Relaxed structures: BiOI on In2Se3-tet

In the stack, the two sheets are strained by up to about 3% to share a cell.

The stack (Bi26I26In30O26Se45), relaxed in r2SCAN+rVV10:
153
Lattice="14.4559 0 0 -0.2813 14.4531 0 0 0 30.591" pbc="T T F"
Se 10.586 0.96 6.989
Se 6.713 1.922 6.988
Se 2.839 2.886 6.99
Se 13.42 3.85 6.988
Se 9.548 4.813 6.986
Se 5.674 5.777 6.989
Se 1.8 6.742 6.987
Se 12.384 7.704 6.985
Se 8.509 8.668 6.989
Se 4.635 9.633 6.987
Se 0.763 10.595 6.986
Se 11.344 11.559 6.989
Se 7.47 12.523 6.988
Se 3.597 13.485 6.987
Se -0.277 14.449 6.99
In 2.231 0.647 8.313
In 12.812 1.612 8.313
In 8.939 2.576 8.311
In 5.066 3.538 8.312
In 1.191 4.504 8.312
In 11.774 5.467 8.311
In 7.901 6.429 8.311
In 4.026 7.394 8.312
In 0.153 8.357 8.311
In 10.736 9.319 8.312
In 6.861 10.284 8.312
In 2.988 11.246 8.311
In 13.571 12.209 8.312
In 9.696 13.174 8.313
In 5.823 14.137 8.311
Se 8.343 0.323 10.003
Se 4.469 1.288 10
Se 0.594 2.25 10.001
Se 11.177 3.213 10.001
Se 7.304 4.178 9.996
Se 3.429 5.141 9.995
Se 14.012 6.103 9.997
Se 10.141 7.069 9.991
Se 6.265 8.032 9.993
Se 2.393 8.995 9.997
Se 12.977 9.961 9.992
Se 9.101 10.923 9.997
Se 5.228 11.886 10.001
Se 1.355 12.852 9.997
Se 11.936 13.814 10.003
In 8.355 0.312 12.515
In 4.482 1.277 12.512
In 0.603 2.24 12.511
In 11.189 3.202 12.512
In 7.316 4.166 12.505
In 3.435 5.129 12.503
In 14.025 6.091 12.507
In 10.154 7.056 12.498
In 6.272 8.021 12.5
In 2.405 8.982 12.507
In 12.992 9.95 12.5
In 9.112 10.914 12.506
In 5.24 11.874 12.512
In 1.369 12.841 12.508
In 11.947 13.805 12.513
Se 5.656 5.786 13.742
Se 12.378 7.721 13.747
Se 8.5 8.671 13.737
Se 14.453 0.001 13.765
Se 10.575 0.968 13.775
Se 6.705 1.937 13.768
Se 2.822 2.897 13.759
Se 13.405 3.86 13.769
Se 9.537 4.832 13.755
Se 1.786 6.748 13.761
Se 4.627 9.636 13.763
Se 0.762 10.607 13.754
Se 11.341 11.559 13.752
Se 7.464 12.527 13.771
Se 3.594 13.496 13.767
I 7.54 0.169 17.433
I 13.074 1.286 17.431
I 4.17 2.39 17.439
I 9.699 3.493 17.444
I 0.786 4.618 17.428
I 2.944 7.958 17.432
I 14 10.171 17.442
I 5.098 11.296 17.432
I 10.627 12.41 17.45
I 1.713 13.509 17.431
I 6.332 5.729 17.463
I 11.848 6.827 17.451
I 8.476 9.073 17.469
Bi 10.306 0.726 19.296
Bi 1.389 1.837 19.298
Bi 6.928 2.947 19.298
Bi 12.465 4.06 19.298
Bi 3.546 5.172 19.3
Bi 9.087 6.283 19.302
Bi 0.17 7.396 19.3
Bi 5.707 8.509 19.302
Bi 11.247 9.621 19.302
Bi 2.331 10.732 19.299
Bi 7.868 11.846 19.298
Bi 13.406 12.957 19.299
Bi 4.49 14.066 19.297
O 0.311 0.17 20.521
O 3.079 0.726 20.5
O 5.849 1.281 20.522
O 8.616 1.836 20.502
O 11.387 2.393 20.524
O 14.158 2.948 20.499
O 2.469 3.505 20.52
O 5.237 4.061 20.499
O 8.009 4.616 20.525
O 10.777 5.171 20.501
O 13.548 5.729 20.522
O 1.86 6.285 20.499
O 4.626 6.842 20.523
O 7.398 7.397 20.504
O 10.167 7.953 20.527
O 12.936 8.507 20.5
O 1.249 9.063 20.521
O 4.016 9.621 20.5
O 6.785 10.177 20.524
O 9.556 10.735 20.503
O 12.325 11.288 20.522
O 0.639 11.843 20.499
O 3.407 12.399 20.521
O 6.175 12.957 20.5
O 8.945 13.513 20.525
O 11.717 14.068 20.501
Bi 7.539 0.17 21.732
Bi 13.074 1.282 21.731
Bi 4.16 2.393 21.73
Bi 9.697 3.505 21.732
Bi 0.778 4.616 21.732
Bi 6.319 5.728 21.73
Bi 11.855 6.841 21.732
Bi 2.939 7.952 21.733
Bi 8.477 9.065 21.732
Bi 14.015 10.177 21.731
Bi 5.1 11.288 21.731
Bi 10.635 12.4 21.731
Bi 1.72 13.512 21.731
I 10.308 0.726 23.577
I 1.39 1.838 23.576
I 6.927 2.95 23.577
I 12.467 4.061 23.577
I 3.549 5.173 23.576
I 9.087 6.285 23.577
I 0.17 7.396 23.576
I 5.707 8.508 23.576
I 11.247 9.62 23.577
I 2.328 10.732 23.576
I 7.866 11.843 23.577
I 13.406 12.955 23.577
I 4.487 14.067 23.577
